Relaxed structures: Si0.78125Ge0.21875/Ge on Si0.875Sn0.125(110)

Each layer is strained to the substrate's lattice, and an alloy is one quasirandom cell.

Bulk Si0.78125Ge0.21875, strained in its (110) plane (7 Ge and 25 Si atoms), relaxed in r2SCAN+rVV10:
32
Lattice="7.8758 0 0 0 11.138 0 0 0 7.6826" pbc="T T T"
Si 5.914 4.207 0.941
Si 0.009 0.001 0.961
Si 3.928 0 0.957
Si 1.962 4.174 0.964
Si 3.932 5.533 0.98
Si 0.007 5.55 0.958
Si 1.96 9.757 0.96
Si 5.914 9.805 0.965
Si 1.962 8.323 2.849
Si 0.024 1.386 2.872
Si 3.913 1.41 2.854
Si 1.958 2.769 2.874
Ge 5.917 2.776 2.869
Si 0.022 6.939 2.873
Si 3.917 6.963 2.853
Ge 5.914 8.346 2.872
Ge 3.954 0.016 4.806
Si 7.861 0.023 4.801
Si 1.941 4.148 4.799
Si 5.935 4.179 4.822
Ge 3.927 5.533 4.78
Si 0.011 5.555 4.805
Ge 1.938 9.732 4.801
Si 5.936 9.779 4.797
Si 0 1.406 6.731
Si 1.962 2.776 6.73
Si 5.913 2.785 6.734
Si 0.026 6.944 6.731
Ge 5.941 8.369 6.73
Si 3.937 1.432 6.75
Ge 3.912 6.972 6.75
Si 1.936 8.345 6.753

A superlattice of the two layers (78 Ge and 50 Si atoms), relaxed in r2SCAN:
128
Lattice="7.8758 0 0 0 11.138 0 0 0 31.4588" pbc="T T T"
Si 1.968 4.198 0.989
Si 5.908 4.227 0.961
Si 0.006 5.543 0.981
Si 3.932 5.546 0.973
Si 1.968 9.76 0.984
Si 5.908 9.791 0.963
Si 0.008 11.107 0.983
Si 3.93 11.112 0.987
Si 3.917 6.966 2.849
Si 0.023 1.384 2.869
Si 3.916 1.414 2.854
Si 1.959 2.765 2.872
Ge 5.918 2.774 2.869
Si 0.023 6.936 2.882
Si 1.961 8.314 2.853
Ge 5.917 8.336 2.872
Ge 3.954 0.017 4.803
Si 7.861 0.026 4.799
Si 1.94 4.14 4.798
Si 5.937 4.175 4.822
Si 0.013 5.548 4.807
Ge 3.927 5.525 4.769
Ge 1.937 9.733 4.798
Si 5.938 9.781 4.789
Si 0 1.405 6.729
Si 3.938 1.43 6.748
Si 1.962 2.772 6.728
Si 5.913 2.782 6.733
Si 0.027 6.941 6.728
Ge 3.911 6.969 6.74
Si 1.936 8.343 6.749
Ge 5.943 8.366 6.722
Si 1.963 4.172 8.639
Si 5.914 4.205 8.618
Si 0.008 5.547 8.634
Si 1.961 9.755 8.637
Si 5.914 9.803 8.64
Si 0.009 11.136 8.636
Si 3.928 11.134 8.633
Si 3.931 5.53 8.655
Si 0.025 1.384 10.544
Si 3.913 1.407 10.528
Si 1.959 2.765 10.545
Ge 5.918 2.773 10.546
Si 0.023 6.936 10.545
Si 3.916 6.96 10.527
Si 1.962 8.32 10.523
Ge 5.915 8.342 10.548
Ge 3.953 0.01 12.476
Si 7.862 0.017 12.466
Si 1.94 4.146 12.464
Si 5.936 4.184 12.493
Si 0.014 5.547 12.47
Ge 3.926 5.525 12.451
Ge 1.937 9.732 12.473
Si 5.937 9.783 12.469
Si 3.94 1.447 14.396
Si 7.872 1.417 14.373
Si 1.96 2.76 14.375
Si 5.915 2.771 14.383
Si 0.025 6.948 14.377
Ge 3.913 6.983 14.406
Si 1.933 8.329 14.41
Ge 5.944 8.351 14.383
Ge 0.002 0.044 16.346
Ge 3.934 0.035 16.339
Ge 1.962 4.142 16.343
Ge 5.914 4.147 16.349
Ge 0.002 5.583 16.345
Ge 1.96 9.738 16.346
Ge 3.937 5.561 16.381
Ge 5.913 9.756 16.375
Ge 0.002 1.386 18.384
Ge 3.935 1.38 18.379
Ge 1.968 2.798 18.381
Ge 5.907 2.794 18.38
Ge 0.001 6.955 18.369
Ge 3.936 6.95 18.386
Ge 1.97 8.373 18.373
Ge 5.905 8.37 18.382
Ge 0 0.007 20.395
Ge 3.937 0.009 20.396
Ge 1.969 4.174 20.394
Ge 5.906 4.172 20.393
Ge -0.001 5.584 20.389
Ge 3.938 5.584 20.403
Ge 1.969 9.736 20.395
Ge 5.906 9.736 20.401
Ge 0 1.385 22.408
Ge 3.937 1.386 22.408
Ge 1.968 2.797 22.408
Ge 5.907 2.796 22.407
Ge -0.001 6.954 22.408
Ge 3.938 6.955 22.416
Ge 1.968 8.364 22.41
Ge 5.907 8.364 22.414
Ge 0 0.012 24.425
Ge 3.937 0.012 24.424
Ge 1.968 4.169 24.425
Ge 5.907 4.17 24.422
Ge 0 5.58 24.424
Ge 3.937 5.579 24.427
Ge 1.968 9.739 24.424
Ge 5.907 9.74 24.425
Ge 0 1.386 26.442
Ge 3.938 1.386 26.44
Ge 1.968 2.797 26.442
Ge 5.907 2.797 26.437
Ge -0.001 6.953 26.441
Ge 3.938 6.954 26.44
Ge 1.968 8.365 26.44
Ge 5.907 8.366 26.438
Ge 3.939 0.016 28.457
Ge 7.874 0.017 28.461
Ge 1.969 4.169 28.461
Ge 5.907 4.163 28.457
Ge 3.939 5.583 28.456
Ge 7.874 5.585 28.462
Ge 1.969 9.739 28.455
Ge 5.907 9.735 28.454
Ge 0.003 1.375 30.494
Ge 3.935 1.371 30.491
Ge 1.97 2.808 30.491
Ge 5.905 2.806 30.488
Ge 0.002 6.948 30.493
Ge 3.936 6.944 30.483
Ge 1.971 8.379 30.482
Ge 5.905 8.379 30.484
